Relaxed structures: P-6m2 ZrTe(10-10) on Pm-3m HoMg(100)

1 cell of ZrTe(10-10) on 1 of HoMg(100), with [0001] along [010]; the film is strained by −0.6% and −2.8% in the plane and +1.9% along its normal. The learned potential PET-MAD placed the film on the substrate, for up to three pairs of terminations. DFT then relaxed up to 6 Å on each side of the interface, with the rest of the substrate held and the rest of the film rigid, and the same atoms of each slab alone.

The interface (4 Ho, 4 Mg, 4 Te and 4 Zr atoms), relaxed in r2SCAN+rVV10:
16
Lattice="3.7637 0 0 0 3.7637 0 0 0 40.32" pbc="T T F"
Mg 1.882 1.882 6.715
Ho 3.762 0 8.689
Mg 1.883 1.881 10.616
Ho 0 0 12.509
Mg 1.882 1.882 14.391
Ho 3.758 3.762 16.261
Mg 1.87 1.88 18.161
Ho 3.743 3.761 20.05
Te 3.683 1.878 22.481
Zr 1.8 3.76 23.76
Te 3.68 3.759 25.946
Zr 1.798 1.878 27.071
Te 3.678 1.878 29.302
Zr 1.799 3.76 30.444
Te 3.68 0.002 32.672
Zr 1.797 1.885 33.577

The slab of Pm-3m HoMg(100) alone (4 Ho and 4 Mg atoms), relaxed in r2SCAN+rVV10:
8
Lattice="3.7637 0 0 0 3.7637 0 0 0 26.88" pbc="T T F"
Mg 1.882 1.882 6.753
Ho 3.762 0 8.727
Mg 1.883 1.881 10.655
Ho 0 0 12.547
Mg 1.882 1.882 14.429
Ho 0 0 16.321
Mg 1.882 1.882 18.207
Ho 0 0 19.998

The strained slab of P-6m2 ZrTe(10-10) alone (4 Te and 4 Zr atoms), relaxed in r2SCAN+rVV10:
8
Lattice="3.7637 0 0 0 3.7637 0 0 0 25.6" pbc="T T F"
Te 3.655 1.871 7.302
Zr 1.774 3.753 8.568
Te 3.655 3.754 10.749
Zr 1.774 1.872 11.862
Te 3.655 1.872 14.082
Zr 1.775 3.754 15.224
Te 3.656 3.76 17.451
Zr 1.774 1.879 18.356

The interface (4 Ho, 4 Mg, 4 Te and 4 Zr atoms), relaxed in r2SCAN+rVV10:
16
Lattice="3.7637 0 0 0 3.7637 0 0 0 40.32" pbc="T T F"
Ho 3.761 0.002 6.765
Mg 1.881 1.885 8.621
Ho 3.758 0.002 10.537
Mg 1.882 1.882 12.456
Ho 0 0 14.338
Mg 1.884 1.883 16.173
Ho 0.004 0.001 18.035
Mg 1.886 1.884 20.19
Te 1.928 0.004 22.51
Zr 0.048 1.886 23.765
Te 1.93 1.888 25.94
Zr 0.048 0.007 27.049
Te 1.93 0.007 29.276
Zr 0.051 1.889 30.418
Te 1.932 1.895 32.645
Zr 0.049 0.014 33.55

The slab of Pm-3m HoMg(100) alone (4 Ho and 4 Mg atoms), relaxed in r2SCAN+rVV10:
8
Lattice="3.7637 0 0 0 3.7637 0 0 0 26.88" pbc="T T F"
Ho 3.761 0.002 6.757
Mg 1.881 1.885 8.613
Ho 3.758 0.002 10.529
Mg 1.882 1.882 12.449
Ho 0 0 14.33
Mg 1.883 1.882 16.198
Ho 0.002 3.763 18.106
Mg 1.885 1.881 20.104
